Relaxed point defects in LaO2 (C2/m)

Each is one defect in a periodic cell, named by the atoms that it adds and removes. Nearby atoms may have rearranged, and its site needn't be the most stable one. Unless it was free, the lattice is the bulk crystal's, which may come from another functional.

Ba in place of one La atom (BaLa17O36, charge -1), loosely relaxed in r2SCAN:
54
Lattice="5.8916 4.1246 6.6303 4.329 -6.1869 -6.6138 4.329 6.1869 -6.6138" pbc="T T T"
O 8.723 2.194 -10.357
O 7.588 -2.073 -9.401
O 7.585 2.076 -9.404
La 6.571 -0.009 -8.143
La 10 2.06 -8.14
La 6.594 4.12 -8.138
O 5.466 -2.046 -7.549
O 8.909 -0.002 -7.541
O 5.495 2.033 -7.543
O 8.945 4.122 -7.55
O 6.652 -3.975 -5.75
O 6.656 3.981 -5.751
O 6.583 -0.001 -5.704
O 9.97 2.053 -5.704
O 13.168 4.134 -5.728
La 5.491 -2.049 -5.101
La 8.9 -0.002 -5.089
La 5.496 2.05 -5.095
La 12.287 2.058 -5.075
La 8.9 4.118 -5.097
Ba 5.45 6.19 -5.017
O 7.864 -2.04 -3.782
O 4.455 -0.004 -3.798
O 7.861 2.037 -3.788
O 11.231 4.119 -3.772
O 4.394 3.99 -3.742
O 7.898 6.18 -3.728
O 6.718 -2.063 -2.823
O 3.314 0.003 -2.831
O 10.1 0.024 -2.823
O 6.717 2.073 -2.826
O 10.096 4.116 -2.799
O 6.796 6.18 -2.712
La 9.06 -2.064 -1.511
La 5.667 -0.001 -1.528
La 2.258 2.067 -1.525
La 9.054 2.068 -1.516
La 5.673 4.125 -1.52
La 9.069 6.176 -1.505
O 1.165 0 -1.061
O 7.98 0.025 -0.921
O 4.611 2.06 -0.928
O 7.98 4.106 -0.883
O 7.981 8.233 -0.908
O 5.637 0.009 0.919
O 9.043 2.075 0.927
O 5.642 4.128 0.921
O 9.043 6.174 0.932
La 7.953 0.011 1.537
La 4.56 2.069 1.534
La 7.969 4.122 1.549
O 6.913 2.064 2.832
O 6.91 6.183 2.824
O 5.775 2.048 3.801

Ba in place of one La atom (BaLa17O36, charge +1), loosely relaxed in r2SCAN:
54
Lattice="5.8916 4.1246 6.6303 4.329 -6.1869 -6.6138 4.329 6.1869 -6.6138" pbc="T T T"
O 8.754 2.209 -10.383
O 7.636 -1.765 -9.511
O 7.643 2.103 -9.395
La 6.578 0.03 -8.129
La 10 2.076 -8.121
La 6.66 4.126 -8.092
O 5.55 2.077 -7.552
O 5.544 -2.054 -7.502
O 8.921 0 -7.488
O 8.948 4.158 -7.527
O 6.646 3.993 -5.754
O 13.163 4.137 -5.786
O 6.535 -0.041 -5.678
O 9.945 2.071 -5.697
La 12.23 2.062 -5.152
La 5.423 -2.062 -5.114
La 8.877 -0.015 -5.083
La 5.508 2.022 -5.099
La 8.892 4.139 -5.063
Ba 5.257 5.915 -4.687
O 7.765 -2.233 -3.886
O 4.425 -0.048 -3.806
O 7.86 2.03 -3.786
O 11.234 4.134 -3.773
O 7.85 6.282 -3.732
O 4.289 3.555 -3.566
O 6.714 -2.037 -2.844
O 3.311 0.01 -2.811
O 10.159 -0.023 -2.847
O 6.726 2.078 -2.816
O 10.111 4.136 -2.788
O 6.829 6.212 -2.641
La 2.41 2.28 -1.852
La 9.002 -1.994 -1.506
La 5.66 0.042 -1.523
La 9.087 2.069 -1.546
La 5.731 4.133 -1.451
La 9.11 6.216 -1.524
O 7.976 0.033 -0.938
O 8.021 4.109 -0.896
O 7.991 8.297 -0.931
O 4.567 2.114 -0.835
O 1.388 0.399 -0.649
O 1.834 1.501 0.304
O 5.656 0.034 0.929
O 9.072 2.066 0.898
O 5.663 4.094 0.944
O 9.044 6.177 0.861
La 7.975 0.007 1.548
La 7.996 4.117 1.514
La 4.656 2.022 1.562
O 6.906 6.182 2.732
O 6.927 2.07 2.847
O 5.88 2.243 3.898

Ba in place of one La atom (BaLa17O36, charge +3), loosely relaxed in r2SCAN:
54
Lattice="5.8916 4.1246 6.6303 4.329 -6.1869 -6.6138 4.329 6.1869 -6.6138" pbc="T T T"
O 8.748 2.212 -10.371
O 7.665 -1.726 -9.535
O 7.651 2.085 -9.412
La 6.6 0.015 -8.116
La 9.991 2.077 -8.111
La 6.668 4.108 -8.107
O 5.568 2.056 -7.561
O 5.565 -2.073 -7.491
O 8.941 -0.015 -7.478
O 8.947 4.16 -7.529
O 6.634 4 -5.764
O 13.147 4.136 -5.797
O 6.538 -0.028 -5.676
O 9.934 2.068 -5.691
La 12.213 2.066 -5.178
La 5.42 -2.016 -5.088
La 8.873 -0.022 -5.081
La 5.503 2.025 -5.114
La 8.881 4.131 -5.09
Ba 5.221 5.893 -4.685
O 7.748 -2.247 -3.875
O 4.422 -0.027 -3.799
O 7.844 2.045 -3.773
O 11.226 4.148 -3.759
O 7.83 6.302 -3.721
O 4.253 3.512 -3.545
O 6.715 -2.034 -2.843
O 3.31 0.018 -2.81
O 10.18 -0.027 -2.846
O 6.736 2.063 -2.83
O 10.138 4.115 -2.798
O 6.841 6.198 -2.653
La 2.455 2.302 -1.883
La 8.964 -2.004 -1.512
La 5.643 0.046 -1.52
La 9.102 2.062 -1.515
La 9.122 6.214 -1.509
La 5.743 4.128 -1.428
O 7.966 0.047 -0.943
O 8.027 4.105 -0.899
O 7.979 8.282 -0.946
O 4.564 2.122 -0.816
O 1.382 0.421 -0.658
O 1.789 1.47 0.262
O 5.653 0.035 0.932
O 9.067 2.068 0.911
O 9.047 6.2 0.853
O 5.68 4.095 0.955
La 7.971 0.006 1.523
La 8.009 4.132 1.523
La 4.693 2.041 1.579
O 6.905 6.193 2.737
O 6.931 2.071 2.861
O 5.894 2.236 3.903

Ba in place of one La atom (BaLa17O36, atomic moments summing to 0.9 μB), loosely relaxed in r2SCAN:
54
Lattice="5.8916 4.1246 6.6303 4.329 -6.1869 -6.6138 4.329 6.1869 -6.6138" pbc="T T T"
O 8.706 2.183 -10.362
O 7.598 -2.075 -9.43
O 7.585 2.078 -9.436
La 6.572 -0.006 -8.148
La 10.001 2.059 -8.142
La 6.588 4.123 -8.136
O 5.481 -2.042 -7.56
O 8.91 -0.009 -7.558
O 5.503 2.026 -7.557
O 8.933 4.115 -7.559
O 6.64 -3.991 -5.757
O 6.651 3.989 -5.754
O 6.576 -0.001 -5.72
O 9.963 2.051 -5.718
O 13.163 4.128 -5.745
La 5.492 -2.049 -5.11
La 8.896 -0.008 -5.095
La 5.503 2.043 -5.108
La 12.269 2.054 -5.111
La 8.894 4.114 -5.101
Ba 5.44 6.187 -5.03
O 7.857 -2.046 -3.79
O 4.454 -0.008 -3.805
O 7.854 2.035 -3.791
O 11.229 4.118 -3.776
O 4.388 4.002 -3.746
O 7.894 6.181 -3.727
O 6.713 -2.07 -2.836
O 3.318 0.001 -2.837
O 10.109 0.025 -2.837
O 6.716 2.08 -2.837
O 10.102 4.115 -2.813
O 6.803 6.171 -2.73
La 9.052 -2.063 -1.532
La 5.666 0 -1.546
La 2.252 2.055 -1.527
La 9.062 2.063 -1.526
La 5.688 4.115 -1.501
La 9.076 6.175 -1.506
O 1.166 -0.003 -1.074
O 7.979 0.02 -0.939
O 4.603 2.063 -0.941
O 7.992 4.11 -0.884
O 7.981 8.229 -0.927
O 5.621 0.005 0.902
O 9.04 2.063 0.924
O 5.658 4.13 0.92
O 9.053 6.177 0.924
La 7.931 0.002 1.502
La 4.558 2.075 1.515
La 7.985 4.121 1.555
O 6.911 2.053 2.833
O 6.911 6.188 2.821
O 5.78 2.04 3.782

Ba in place of one La atom (BaLa17O36, charge +2, atomic moments summing to 0.9 μB), loosely relaxed in r2SCAN:
54
Lattice="5.8916 4.1246 6.6303 4.329 -6.1869 -6.6138 4.329 6.1869 -6.6138" pbc="T T T"
O 8.764 2.21 -10.402
O 7.636 -1.711 -9.571
O 7.657 2.054 -9.424
La 6.567 0.008 -8.127
La 9.986 2.054 -8.134
La 6.695 4.047 -8.139
O 5.569 2.054 -7.565
O 5.572 -2.109 -7.478
O 8.916 -0.021 -7.475
O 8.961 4.149 -7.534
O 6.624 4.019 -5.789
O 13.184 4.129 -5.828
O 6.53 -0.023 -5.672
O 9.921 2.067 -5.705
La 12.203 2.076 -5.194
La 5.401 -1.991 -5.072
La 8.875 -0.021 -5.079
La 5.509 2.035 -5.107
La 8.88 4.15 -5.067
Ba 5.218 5.865 -4.629
O 7.74 -2.247 -3.893
O 4.404 -0.015 -3.775
O 7.858 2.03 -3.783
O 11.232 4.128 -3.787
O 7.82 6.322 -3.74
O 4.275 3.513 -3.501
O 6.704 -2.03 -2.84
O 10.214 -0.072 -2.818
O 3.285 0.028 -2.786
O 6.726 2.082 -2.811
O 10.114 4.117 -2.797
O 6.84 6.187 -2.628
La 2.484 2.347 -1.932
La 8.912 -2.011 -1.547
La 5.637 0.062 -1.507
La 9.089 2.058 -1.536
La 9.122 6.197 -1.523
La 5.754 4.121 -1.418
O 7.953 0.036 -0.952
O 7.963 8.281 -0.956
O 8.033 4.103 -0.891
O 4.533 2.126 -0.784
O 1.427 0.48 -0.581
O 1.793 1.478 0.274
O 9.054 6.206 0.846
O 5.666 0.036 0.935
O 9.059 2.07 0.905
O 5.697 4.101 0.961
La 7.978 -0.013 1.518
La 8.02 4.144 1.522
La 4.719 2.042 1.609
O 6.912 6.213 2.722
O 6.941 2.059 2.853
O 5.914 2.267 3.917

Na in place of one La atom (La17NaO36, charge -2), loosely relaxed in r2SCAN:
54
Lattice="5.8916 4.1246 6.6303 4.329 -6.1869 -6.6138 4.329 6.1869 -6.6138" pbc="T T T"
O 8.735 2.119 -10.372
O 7.593 -2.082 -9.397
O 7.601 2.085 -9.396
La 9.993 2.036 -8.173
La 6.574 0.002 -8.139
La 6.566 4.143 -8.101
O 8.93 4.128 -7.55
O 5.476 -2.046 -7.532
O 8.898 -0.005 -7.524
O 5.47 2.037 -7.541
O 6.626 -4.021 -5.72
O 6.584 0.004 -5.694
O 9.972 2.064 -5.699
O 6.622 4.023 -5.727
O 13.257 4.132 -5.72
La 5.497 -2.086 -5.085
La 8.912 0.004 -5.082
La 5.48 2.09 -5.098
La 12.331 2.1 -5.078
La 8.861 4.146 -5.099
Na 5.494 6.185 -5.084
O 7.866 -2.047 -3.767
O 4.461 -0.002 -3.794
O 7.857 2.049 -3.781
O 4.394 4.065 -3.764
O 11.245 4.122 -3.763
O 7.895 6.175 -3.752
O 6.715 -2.061 -2.811
O 3.312 0.002 -2.834
O 10.102 0.033 -2.812
O 6.71 2.07 -2.822
O 10.099 4.114 -2.803
O 6.742 6.176 -2.803
La 5.638 4.145 -1.568
La 9.106 -2.065 -1.472
La 5.667 -0.004 -1.52
La 2.244 2.035 -1.48
La 9.062 2.07 -1.508
La 9.038 6.176 -1.526
O 1.172 -0.001 -1.077
O 7.992 0.024 -0.918
O 4.604 2.052 -0.932
O 7.959 4.11 -0.9
O 7.987 8.231 -0.922
O 5.661 -0.002 0.913
O 9.046 2.073 0.934
O 5.641 4.133 0.917
O 9.028 6.177 0.935
La 4.535 2.04 1.528
La 8.009 -0.03 1.551
La 7.958 4.12 1.554
O 6.917 2.053 2.84
O 6.915 6.192 2.837
O 5.769 2.042 3.799

Na in place of one La atom (La17NaO36, atomic moments summing to 1.7 μB), loosely relaxed in r2SCAN:
54
Lattice="5.8916 4.1246 6.6303 4.329 -6.1869 -6.6138 4.329 6.1869 -6.6138" pbc="T T T"
O 8.713 2.096 -10.356
O 7.648 2.063 -9.452
La 6.574 -0.017 -8.11
La 10.013 2.075 -8.097
La 6.554 4.177 -8.084
O 8.92 4.099 -7.551
O 5.493 -2.039 -7.542
O 8.918 0.005 -7.522
O 5.521 2.039 -7.531
O 6.615 -4.035 -5.713
O 6.579 -0.004 -5.686
O 9.978 2.073 -5.688
O 6.623 4.045 -5.715
O 13.247 4.131 -5.727
Na 5.464 6.178 -5.243
La 5.514 -2.071 -5.101
La 8.905 0.005 -5.057
La 5.528 2.084 -5.073
La 12.325 2.098 -5.084
La 8.859 4.111 -5.099
O 7.852 -2.046 -3.768
O 4.455 -0.003 -3.792
O 7.853 2.043 -3.766
O 11.25 4.133 -3.758
O 4.411 4.099 -3.733
O 7.804 6.178 -3.718
O 6.654 6.191 -2.976
O 6.704 -2.079 -2.813
O 3.318 0.005 -2.82
O 10.108 0.028 -2.806
O 6.714 2.084 -2.801
O 3.319 4.117 -2.81
O 10.099 4.143 -2.806
La 9.085 -2.072 -1.489
La 5.655 -0.003 -1.546
La 2.231 2.026 -1.47
La 9.065 2.076 -1.514
La 5.667 4.117 -1.492
La 9.126 6.166 -1.453
O 1.165 -0.002 -1.073
O 7.972 0.02 -0.936
O 4.602 2.078 -0.921
O 7.972 4.147 -0.894
O 7.973 8.188 -0.926
O 5.61 -0.011 0.906
O 9.057 2.065 0.93
O 5.641 4.123 0.939
O 9.081 6.186 0.954
La 7.939 -0.021 1.482
La 4.528 2.064 1.522
La 7.981 4.113 1.579
O 6.921 6.201 2.843
O 6.918 2.031 2.852
O 5.761 2.012 3.789

P in place of one O atom (La18O35P, charge -1), loosely relaxed in r2SCAN:
54
Lattice="5.8916 4.1246 6.6303 4.329 -6.1869 -6.6138 4.329 6.1869 -6.6138" pbc="T T T"
O 8.846 2.003 -10.358
O 7.729 1.891 -9.367
La 6.573 4.202 -8.358
La 6.375 0.019 -8.16
La 10.037 2.168 -8.122
O 8.269 -1.553 -7.89
O 5.344 2.108 -7.798
O 8.866 4.085 -7.641
O 5.509 -2.039 -7.484
P 9.257 -0.701 -7.02
O 6.473 4.312 -6.124
O 6.461 0.119 -5.757
O 6.566 -4.067 -5.736
O 9.996 2.148 -5.739
O 13.427 4.047 -5.662
La 5.341 2.254 -5.427
La 8.814 4.26 -5.179
La 5.54 -1.992 -5.062
La 12.338 2.049 -5.149
La 5.518 6.139 -5.134
La 8.489 0.645 -4.564
O 7.468 2.654 -4.411
O 4.437 3.946 -4.031
O 4.429 0.139 -3.892
O 7.769 6.206 -3.95
O 7.877 -1.932 -3.832
O 11.282 0.104 -3.755
O 11.269 4.051 -3.804
O 3.281 0.058 -2.933
O 10.093 3.984 -2.878
O 6.764 -2.061 -2.838
O 10.168 0.087 -2.767
O 7.082 1.406 -2.434
La 6.006 3.441 -2.292
La 8.836 6.121 -1.741
La 9.142 -2.056 -1.532
La 5.726 -0.071 -1.516
La 2.337 2.134 -1.531
O 6.087 5.871 -1.432
La 9.105 1.916 -1.315
O 1.205 0.143 -1.043
O 4.624 1.944 -0.965
O 8.049 3.947 -0.993
O 7.998 8.28 -0.983
O 8.16 -0.182 -0.674
O 5.546 4.473 0.653
O 8.871 6.152 0.703
O 5.763 0.068 0.887
O 9.082 2.063 1.066
La 4.505 1.972 1.496
La 7.96 4.193 1.451
La 8.01 -0.076 1.601
O 6.83 2.19 2.678
O 5.73 2.121 3.689

P in place of one O atom (La18O35P, charge +1), loosely relaxed in r2SCAN:
54
Lattice="5.8916 4.1246 6.6303 4.329 -6.1869 -6.6138 4.329 6.1869 -6.6138" pbc="T T T"
O 8.837 2.016 -10.371
O 7.71 1.949 -9.386
La 6.556 4.168 -8.266
La 6.367 0.072 -8.16
La 10.029 2.231 -8.148
O 8.234 -1.504 -7.954
O 5.306 2.111 -7.715
O 8.902 4.168 -7.614
O 5.521 -2.042 -7.505
P 9.217 -0.559 -7.184
O 6.607 4.124 -5.932
O 6.572 -4.107 -5.739
O 6.549 0.112 -5.725
O 9.927 2.128 -5.703
O 13.408 4.111 -5.706
La 5.288 2.159 -5.362
La 5.564 -2.017 -5.085
La 12.334 2.067 -5.143
La 8.876 4.263 -5.131
La 5.535 6.086 -5.093
La 8.687 0.409 -4.652
O 4.426 3.951 -4.049
O 7.819 6.191 -3.971
O 4.415 0.118 -3.862
O 7.41 2.496 -3.927
O 7.913 -1.995 -3.849
O 11.261 4.086 -3.809
O 11.259 0.089 -3.744
O 6.796 -2.036 -2.858
O 3.265 0.039 -2.909
O 7.194 1.455 -2.896
O 10.096 4.022 -2.87
O 10.186 0.04 -2.709
La 5.894 3.528 -2.202
La 8.815 6.144 -1.708
La 5.696 -0.079 -1.555
O 6.042 5.934 -1.626
La 9.133 -2.056 -1.524
La 2.321 2.081 -1.492
La 9.165 2.01 -1.363
O 4.684 1.953 -0.975
O 7.962 3.946 -1.001
O 7.976 8.292 -0.953
O 1.225 0.039 -0.935
O 8.056 -0.043 -0.844
O 5.516 4.716 0.577
O 8.855 6.134 0.741
O 5.748 -0.011 0.846
O 9.104 2.086 1.003
La 8.024 -0.022 1.545
La 4.49 1.9 1.55
La 7.928 4.162 1.46
O 6.828 2.165 2.705
O 5.734 2.109 3.723

P in place of one O atom (La18O35P, charge +3), loosely relaxed in r2SCAN:
54
Lattice="5.8916 4.1246 6.6303 4.329 -6.1869 -6.6138 4.329 6.1869 -6.6138" pbc="T T T"
O 8.806 2.077 -10.489
O 7.736 2.034 -9.448
La 10.086 2.424 -8.451
La 6.545 0.01 -8.246
O 9.985 0 -8.161
La 6.577 4.132 -8.199
O 5.488 2.023 -7.66
O 5.547 -2.015 -7.568
O 12.25 2.128 -7.55
O 8.962 4.142 -7.487
O 9.689 1.306 -6.074
O 6.634 -0.001 -5.802
O 6.566 4.123 -5.778
O 6.546 -4.118 -5.737
O 13.395 4.059 -5.641
La 5.52 2.066 -5.253
La 5.473 -2.048 -5.194
La 12.365 1.975 -5.103
La 5.552 6.173 -5.086
La 8.82 4.312 -5.01
La 8.43 -0.013 -4.379
O 11.205 3.985 -3.866
O 4.461 4.076 -3.888
O 7.831 6.175 -3.881
O 4.43 0.021 -3.834
O 7.9 2.331 -3.769
O 7.886 -2.344 -3.741
O 11.122 0.002 -3.743
O 6.811 -1.697 -2.966
O 6.825 1.709 -2.973
O 3.32 0.032 -2.834
O 3.398 4.135 -2.84
O 10.153 4.113 -2.811
O 10.153 -0.007 -2.61
La 5.749 3.766 -1.838
La 8.972 6.182 -1.595
La 5.669 0 -1.486
La 2.282 2.055 -1.516
La 9.163 -2.086 -1.398
La 9.129 2.078 -1.444
O 1.231 -0.012 -0.887
O 8.044 -0.005 -0.863
O 7.914 4.051 -0.947
O 4.654 2.05 -0.841
P 6.125 6.184 -0.011
O 5.359 4.878 0.541
O 5.715 -0.007 0.891
O 9.067 2.121 0.934
O 9.186 6.19 0.894
La 7.991 -0.004 1.528
La 8.047 4.205 1.537
La 4.497 1.871 1.625
O 6.865 2.185 2.756
O 5.801 2.077 3.802

P in place of one O atom (La18O35P, atomic moments summing to 0.9 μB), loosely relaxed in r2SCAN:
54
Lattice="5.8916 4.1246 6.6303 4.329 -6.1869 -6.6138 4.329 6.1869 -6.6138" pbc="T T T"
O 8.844 2.004 -10.368
O 7.724 1.913 -9.377
La 6.568 4.175 -8.298
La 6.377 0.044 -8.153
La 10.038 2.187 -8.138
O 8.254 -1.558 -7.908
O 5.332 2.103 -7.734
O 8.889 4.113 -7.625
O 5.499 -2.045 -7.508
P 9.229 -0.624 -7.112
O 6.546 4.211 -6.022
O 6.57 -4.089 -5.742
O 6.516 0.113 -5.737
O 9.951 2.129 -5.718
O 13.432 4.072 -5.687
La 5.341 2.195 -5.366
La 12.343 2.052 -5.153
La 8.861 4.269 -5.151
La 5.542 -2.014 -5.085
La 5.537 6.106 -5.108
La 8.588 0.522 -4.597
O 7.486 2.697 -4.103
O 4.446 3.951 -4.041
O 7.798 6.21 -3.95
O 4.406 0.109 -3.878
O 7.893 -1.967 -3.843
O 11.271 4.068 -3.809
O 11.285 0.111 -3.739
O 6.778 -2.068 -2.852
O 3.265 0.04 -2.912
O 10.106 4.018 -2.869
O 10.181 0.045 -2.741
O 7.107 1.286 -2.711
La 5.961 3.468 -2.252
La 8.834 6.13 -1.71
La 9.135 -2.062 -1.528
La 5.696 -0.099 -1.535
La 2.331 2.106 -1.506
O 6.063 5.881 -1.542
La 9.125 1.963 -1.364
O 1.218 0.081 -0.975
O 4.672 1.944 -0.968
O 7.997 3.938 -0.981
O 7.994 8.274 -0.965
O 8.114 -0.113 -0.747
O 5.514 4.65 0.65
O 8.894 6.137 0.736
O 5.767 0.02 0.872
O 9.087 2.072 1.02
La 4.492 1.918 1.535
La 7.952 4.182 1.457
La 8.031 -0.053 1.574
O 6.834 2.178 2.692
O 5.742 2.109 3.712

P in place of one O atom (La18O35P, charge +2, atomic moments summing to 0.7 μB), loosely relaxed in r2SCAN:
54
Lattice="5.8916 4.1246 6.6303 4.329 -6.1869 -6.6138 4.329 6.1869 -6.6138" pbc="T T T"
O 8.846 1.996 -10.39
O 7.741 1.897 -9.386
La 6.567 4.153 -8.278
La 6.336 0.071 -8.228
La 10.059 2.279 -8.211
O 8.245 -1.466 -7.832
O 5.307 2.082 -7.732
O 8.913 4.173 -7.626
O 5.534 -2.023 -7.519
P 9.291 -0.686 -7.047
O 6.584 4.104 -5.944
O 6.655 0.132 -5.775
O 9.858 2.023 -5.787
O 6.578 -4.103 -5.749
O 13.398 4.099 -5.711
La 5.306 2.142 -5.387
La 12.332 2.044 -5.181
La 8.854 4.252 -5.162
La 5.59 -2.006 -5.114
La 5.519 6.089 -5.129
La 8.674 0.426 -4.538
O 4.404 3.941 -4.02
O 7.931 -2.004 -3.857
O 4.444 0.119 -3.877
O 7.418 2.509 -3.923
O 11.222 4.037 -3.863
O 7.758 6.149 -3.936
O 11.238 0.097 -3.733
O 6.81 -1.991 -2.874
O 3.307 0.044 -2.907
O 7.165 1.495 -2.878
O 10.073 3.998 -2.903
O 10.202 0.045 -2.664
La 5.898 3.543 -2.27
La 8.825 6.134 -1.7
La 9.143 -2.06 -1.512
La 5.687 -0.052 -1.542
La 2.329 2.08 -1.506
O 6.035 5.974 -1.429
La 9.163 2.017 -1.338
O 1.245 0.032 -0.954
O 4.708 2.015 -0.986
O 7.919 3.944 -0.992
O 7.981 8.292 -0.98
O 8.052 -0.035 -0.845
O 5.516 4.663 0.728
O 8.879 6.133 0.742
O 5.733 -0.021 0.851
O 9.125 2.083 1.01
La 8.027 -0.037 1.529
La 7.987 4.154 1.492
La 4.491 1.867 1.559
O 6.837 2.157 2.698
O 5.745 2.094 3.717

Sn in place of one O atom (La18O35Sn, charge +2), loosely relaxed in r2SCAN:
54
Lattice="5.8916 4.1246 6.6303 4.329 -6.1869 -6.6138 4.329 6.1869 -6.6138" pbc="T T T"
O 7.689 2.153 -9.477
O 9.533 -0.015 -8.555
La 9.924 2.438 -8.434
La 6.832 -0.03 -8.149
La 6.578 4.202 -8.121
O 5.73 2.003 -7.69
O 5.62 -2.003 -7.534
O 8.893 4.239 -7.475
O 9.493 1.616 -6.161
O 6.515 -4.121 -5.682
O 6.7 -0.024 -5.738
O 6.574 4.145 -5.69
O 13.373 4.063 -5.657
La 5.557 -2.015 -5.164
La 5.643 2.026 -5.241
La 12.46 1.986 -5.047
La 8.85 4.262 -5.012
La 5.58 6.182 -4.915
La 8.732 -0.032 -4.453
O 4.424 -4.022 -3.918
O 4.405 3.989 -3.889
O 7.877 6.185 -3.884
O 4.452 0.036 -3.765
O 11.285 3.993 -3.765
O 7.87 -2.298 -3.7
O 7.927 2.263 -3.731
O 6.821 -1.758 -2.816
O 3.313 0.068 -2.795
O 6.856 1.779 -2.839
O 3.327 3.973 -2.847
O 10.169 4.039 -2.773
O 10.06 -0.019 -2.373
La 5.585 3.713 -1.794
La 9.308 6.151 -1.718
La 2.149 2.011 -1.456
La 9.196 1.957 -1.477
La 9.154 -1.94 -1.388
La 5.689 0.019 -1.438
O 7.648 7.755 -0.855
O 1.187 -0.021 -0.782
O 4.54 1.952 -0.823
O 7.628 4.598 -0.847
O 7.948 0.015 -0.718
Sn 6.322 6.173 -0.193
O 5.112 4.577 0.435
O 9.374 6.163 0.737
O 9.112 2.164 0.857
O 5.717 0.008 0.975
La 7.978 0.016 1.577
La 4.486 1.932 1.603
La 8.2 4.199 1.598
O 6.872 6.159 1.784
O 6.871 2.236 2.81
O 5.804 2.144 3.856

Sn in place of one O atom (La18O35Sn, charge -1, atomic moments summing to 0.8 μB), loosely relaxed in r2SCAN:
54
Lattice="5.8916 4.1246 6.6303 4.329 -6.1869 -6.6138 4.329 6.1869 -6.6138" pbc="T T T"
O 10.278 1.428 -10.17
O 7.426 -2.151 -9.352
O 7.531 2.187 -9.44
La 6.61 -0.035 -8.259
La 6.588 4.083 -8.324
La 9.714 2.291 -8.07
O 8.933 -0.029 -7.565
O 5.315 -1.965 -7.457
O 8.855 4.283 -7.497
O 5.554 2.011 -7.405
O 6.451 -4.05 -5.966
O 6.592 4.146 -5.976
O 6.574 -0.001 -5.676
O 13.335 4.071 -5.689
O 9.861 2.111 -5.617
La 5.416 6.183 -5.451
La 5.456 -2.042 -5.123
La 8.832 -0.015 -5.095
La 5.574 2.141 -5.033
La 12.197 2.061 -5.005
La 8.839 4.221 -5.034
O 4.426 0.028 -3.855
O 11.115 -0.033 -3.891
O 7.732 -2.094 -3.8
O 11.211 4.145 -3.806
O 7.768 2.109 -3.732
O 8.31 6.115 -3.704
O 5.766 4.613 -3.572
O 3.253 0.024 -2.926
O 10.009 0.063 -2.887
O 6.629 -1.97 -2.805
O 10.14 4.089 -2.771
O 6.665 1.97 -2.74
Sn 6.676 6.057 -2.588
La 2.101 2.155 -1.677
La 8.944 -2.092 -1.575
La 5.65 0.007 -1.524
La 8.994 2.105 -1.485
La 5.273 3.81 -1.405
La 9.318 6.217 -1.348
O 1.023 0.006 -1.158
O 8.019 -0.001 -0.901
O 7.894 4.215 -0.909
O 7.897 8.194 -0.923
O 4.394 1.85 -0.842
O 5.719 0.01 0.869
O 8.964 2.096 0.979
O 5.487 4.027 0.984
O 9.121 6.282 1.042
La 7.881 4.15 1.532
La 7.931 0.01 1.602
La 4.392 1.934 1.617
O 6.807 2.085 2.768
O 5.744 2.055 3.813

Sn in place of one O atom (La18O35Sn, charge -2), loosely relaxed in r2SCAN:
54
Lattice="5.8916 4.1246 6.6303 4.329 -6.1869 -6.6138 4.329 6.1869 -6.6138" pbc="T T T"
O 9.95 1.418 -10.231
O 7.403 -2.082 -9.29
O 7.393 2.089 -9.346
La 6.596 3.993 -8.328
La 6.573 0.015 -8.186
La 9.781 2.166 -8.048
O 8.924 4.213 -7.561
O 5.297 -1.936 -7.435
O 8.839 -0.004 -7.44
O 12.256 2.049 -7.416
O 5.458 1.992 -7.312
O 6.535 -4 -6.018
O 6.631 4.043 -6.027
O 13.363 4.087 -5.697
O 6.548 0.003 -5.576
O 9.9 2.082 -5.598
La 5.511 6.173 -5.579
La 5.485 -2.082 -5.087
La 8.876 4.202 -5.131
La 8.829 0.007 -5.037
La 5.581 2.186 -4.954
La 12.212 2.127 -4.921
O 7.817 6.181 -4.576
O 11.14 -0.003 -3.854
O 7.782 -2.134 -3.804
O 4.448 0.013 -3.807
O 7.814 2.145 -3.708
O 11.127 4.151 -3.745
O 5.643 4.6 -3.659
Sn 6.776 6.11 -2.9
O 6.674 -2.031 -2.804
O 3.295 0.004 -2.849
O 10.042 0.083 -2.839
O 9.999 4.262 -2.771
O 9.99 8.066 -2.814
O 6.713 2.031 -2.704
La 2.18 2.202 -1.699
La 8.962 -2.116 -1.587
La 5.703 -0.006 -1.552
La 8.995 2.118 -1.429
La 5.363 3.993 -1.416
O 1.051 -0.029 -1.273
La 9.189 6.204 -1.14
O 8.059 -0.022 -0.936
O 4.531 1.944 -0.924
O 7.986 4.153 -0.702
O 5.825 -0.009 0.821
O 5.552 4.106 1.005
O 9.002 2.023 1.084
O 9.095 6.305 1.188
La 4.503 1.982 1.485
La 7.986 -0.044 1.637
La 7.893 4.107 1.644
O 6.762 2.029 2.796

Sn in place of one O atom (La18O35Sn), loosely relaxed in r2SCAN:
54
Lattice="5.8916 4.1246 6.6303 4.329 -6.1869 -6.6138 4.329 6.1869 -6.6138" pbc="T T T"
O 9.966 1.681 -10.22
O 7.609 -2.041 -9.455
O 7.376 2.179 -9.263
La 6.477 4.108 -8.191
La 6.595 0.034 -8.13
La 9.451 2.348 -8.017
O 5.496 -2.044 -7.55
O 8.82 0.009 -7.434
O 8.747 4.373 -7.415
O 5.514 2.038 -7.265
O 13.273 4.004 -5.784
O 6.509 4.159 -5.662
O 6.543 -0.042 -5.603
O 9.897 2.138 -5.639
La 5.4 6.174 -5.356
La 5.549 -2.159 -5.089
La 12.193 2.039 -5.06
La 8.841 0.006 -5.038
La 8.861 4.255 -4.999
La 5.507 2.085 -4.918
O 8.049 6.251 -4.086
O 7.778 -2.133 -3.796
O 4.423 -0.022 -3.783
O 11.19 -0.004 -3.84
O 7.846 2.117 -3.729
O 11.236 4.088 -3.749
O 4.471 4.212 -3.742
O 6.686 -1.904 -2.807
O 3.272 0.001 -2.829
O 10.082 -0.004 -2.836
O 6.74 2.11 -2.723
O 10.135 4.146 -2.748
Sn 6.788 6.569 -2.603
La 8.963 -2.099 -1.609
La 2.242 2.07 -1.636
La 5.714 0.034 -1.527
La 9.094 2.028 -1.468
La 5.574 4.044 -1.378
La 9.316 6.03 -1.291
O 7.769 7.995 -1.255
O 1.039 0.006 -1.062
O 8.065 -0.024 -0.926
O 4.602 2.019 -0.949
O 8.018 4.088 -0.799
O 2.28 2.046 0.624
O 5.83 0.03 0.864
O 9.099 1.982 1.006
O 5.617 4.122 0.969
O 9.044 6.219 1.029
La 4.557 1.996 1.5
La 7.991 -0.023 1.642
La 7.967 4.075 1.601
O 6.864 2.079 2.83
O 5.747 1.952 3.818
